Relaxed structures: P42/mnm GeO2(100) on I4/mmm Ba3In2O6(001)

3 cells of GeO2(100) on 2 of Ba3In2O6(001), with [010] along [010]; the film is strained by −2.8% and −4.7% in the plane and +4.1% along its normal. The learned potential PET-MAD placed the film on the substrate, for up to three pairs of terminations. DFT then relaxed up to 6 Å on each side of the interface, with the rest of the substrate held and the rest of the film rigid, and the same atoms of each slab alone.

The interface (18 Ba, 24 Ge, 12 In and 84 O atoms), relaxed in r2SCAN+rVV10:
138
Lattice="4.1927 0 0 0 8.3855 0 0 0 64" pbc="T T F"
O 2.092 2.101 6.743
O 2.092 6.294 6.743
Ba 0.002 4.19 7.064
Ba 0.002 8.383 7.064
In 2.096 2.098 8.802
In 2.096 6.29 8.802
O 2.096 0.001 9.203
O 4.192 2.096 9.2
O 2.096 4.193 9.203
O 4.192 6.288 9.2
Ba 4.192 4.191 11.011
Ba 4.192 8.384 11.011
O 2.096 0 12.824
O 0 2.096 12.824
O 2.096 4.193 12.824
O 0 6.289 12.824
In 2.096 2.096 13.219
In 2.096 6.289 13.219
Ba 0 0 14.963
Ba 0 4.193 14.963
O 2.096 2.096 15.301
O 2.096 6.289 15.301
O 0 0 17.509
O 0 4.193 17.509
Ba 2.096 2.096 17.846
Ba 2.096 6.289 17.846
In 0 0 19.591
In 0 4.193 19.591
O 2.096 0 19.985
O 0 2.096 19.985
O 2.096 4.193 19.985
O 0 6.289 19.985
Ba 2.096 2.096 21.791
Ba 2.096 6.289 21.791
O 2.096 0 23.597
O 0 2.096 23.597
O 2.096 4.193 23.597
O 0 6.289 23.597
In 0 0 23.991
In 0 4.193 23.991
Ba 2.096 2.096 25.735
Ba 2.096 6.289 25.735
O 0 0 26.073
O 0 4.193 26.073
O 2.096 2.096 28.281
O 2.096 6.289 28.281
Ba 0 0 28.619
Ba 0 4.193 28.619
In 2.096 2.096 30.363
In 2.096 6.289 30.363
O 2.096 0 30.757
O 0 2.096 30.757
O 2.096 4.193 30.757
O 0 6.289 30.757
Ba 4.189 0.005 32.585
Ba 4.189 4.189 32.571
O 2.09 0.005 34.431
O 4.184 2.096 34.415
O 2.086 4.19 34.391
O 4.187 6.291 34.373
In 2.08 2.096 34.835
In 2.083 6.29 34.799
Ba 4.123 4.199 36.492
Ba 4.122 8.366 36.583
O 2.19 2.132 36.902
O 2.201 6.283 36.859
O 0.375 1.165 39.234
O 0.389 4.007 39.21
O 0.369 6.817 39.248
Ge 1.029 2.588 40.115
Ge 1.022 5.408 40.148
Ge 1.016 8.185 40.209
O 2.103 1.199 40.891
O 2.102 3.997 40.865
O 2.104 6.793 40.903
O 4.147 2.598 41.639
O 4.146 5.395 41.657
O 4.143 8.189 41.693
Ge 3.185 1.208 42.431
Ge 3.189 3.994 42.41
Ge 3.182 6.787 42.441
O 2.284 2.603 43.228
O 2.283 5.387 43.233
O 2.28 8.191 43.241
O 0.181 1.204 43.915
O 0.183 3.995 43.908
O 0.18 6.789 43.917
Ge 1.085 2.598 44.718
Ge 1.085 5.393 44.718
Ge 1.085 8.188 44.718
O 1.965 1.204 45.55
O 1.965 3.999 45.55
O 1.965 6.794 45.55
O 4.061 2.602 46.178
O 4.061 5.397 46.178
O 4.061 8.192 46.178
Ge 3.182 1.2 47.009
Ge 3.182 3.995 47.009
Ge 3.182 6.79 47.009
O 2.302 2.595 47.839
O 2.302 5.39 47.839
O 2.302 8.185 47.839
O 0.205 1.197 48.469
O 0.205 3.992 48.469
O 0.205 6.788 48.469
Ge 1.085 2.598 49.298
Ge 1.085 5.393 49.298
Ge 1.085 8.188 49.298
O 1.965 1.204 50.13
O 1.965 3.999 50.13
O 1.965 6.794 50.13
O 4.061 2.602 50.758
O 4.061 5.397 50.758
O 4.061 8.192 50.758
Ge 3.182 1.2 51.589
Ge 3.182 3.995 51.589
Ge 3.182 6.79 51.589
O 2.284 2.598 52.4
O 2.284 5.393 52.4
O 2.284 8.188 52.4
O 0.193 1.2 53.07
O 0.193 3.996 53.07
O 0.193 6.791 53.07
Ge 1.088 2.597 53.877
Ge 1.088 5.393 53.877
Ge 1.088 8.188 53.877
O 2.05 1.2 54.648
O 2.05 3.995 54.648
O 2.05 6.791 54.648
O 0.012 2.598 55.411
O 0.012 5.393 55.411
O 0.012 8.188 55.411
Ge 3.117 1.199 56.148
Ge 3.117 3.994 56.148
Ge 3.117 6.79 56.148
O 2.55 2.597 57.12
O 2.55 5.392 57.12
O 2.55 8.188 57.12

The strained slab of P42/mnm GeO2(100) alone (24 Ge and 48 O atoms), relaxed in r2SCAN+rVV10:
72
Lattice="4.1927 0 0 0 8.3855 0 0 0 32" pbc="T T F"
O 0.417 1.204 7.042
O 0.417 3.999 7.042
O 0.417 6.794 7.042
Ge 0.991 2.601 8.007
Ge 0.991 5.396 8.007
Ge 0.991 8.192 8.007
O 2.082 1.204 8.745
O 2.082 3.999 8.745
O 2.082 6.794 8.745
O 4.12 2.602 9.507
O 4.12 5.397 9.507
O 4.121 8.193 9.507
Ge 3.159 1.205 10.275
Ge 3.159 4 10.275
Ge 3.159 6.795 10.275
O 2.262 2.602 11.086
O 2.261 5.398 11.085
O 2.262 8.193 11.086
O 0.159 1.205 11.758
O 0.16 4 11.757
O 0.16 6.795 11.757
Ge 1.06 2.602 12.565
Ge 1.06 5.397 12.565
Ge 1.06 8.192 12.565
O 1.94 1.208 13.396
O 1.94 4.003 13.396
O 1.94 6.798 13.396
O 4.036 2.606 14.024
O 4.036 5.401 14.024
O 4.036 8.196 14.024
Ge 3.157 1.204 14.855
Ge 3.157 3.999 14.855
Ge 3.157 6.794 14.855
O 2.276 2.599 15.686
O 2.276 5.394 15.686
O 2.276 8.189 15.686
O 0.18 1.201 16.315
O 0.18 3.996 16.315
O 0.18 6.792 16.315
Ge 1.06 2.602 17.145
Ge 1.06 5.397 17.145
Ge 1.06 8.192 17.145
O 1.94 1.208 17.976
O 1.94 4.003 17.976
O 1.94 6.798 17.976
O 4.036 2.606 18.604
O 4.036 5.401 18.604
O 4.036 8.196 18.604
Ge 3.157 1.204 19.435
Ge 3.157 3.999 19.435
Ge 3.157 6.794 19.435
O 2.259 2.602 20.246
O 2.259 5.397 20.246
O 2.259 8.192 20.246
O 0.168 1.204 20.917
O 0.168 3.999 20.917
O 0.168 6.795 20.917
Ge 1.063 2.601 21.724
Ge 1.063 5.396 21.724
Ge 1.063 8.192 21.724
O 2.025 1.204 22.494
O 2.025 3.999 22.494
O 2.025 6.795 22.494
O 4.18 2.602 23.258
O 4.18 5.397 23.258
O 4.18 8.192 23.258
Ge 3.092 1.203 23.995
Ge 3.092 3.998 23.995
Ge 3.092 6.793 23.995
O 2.525 2.601 24.967
O 2.525 5.396 24.967
O 2.525 8.191 24.967
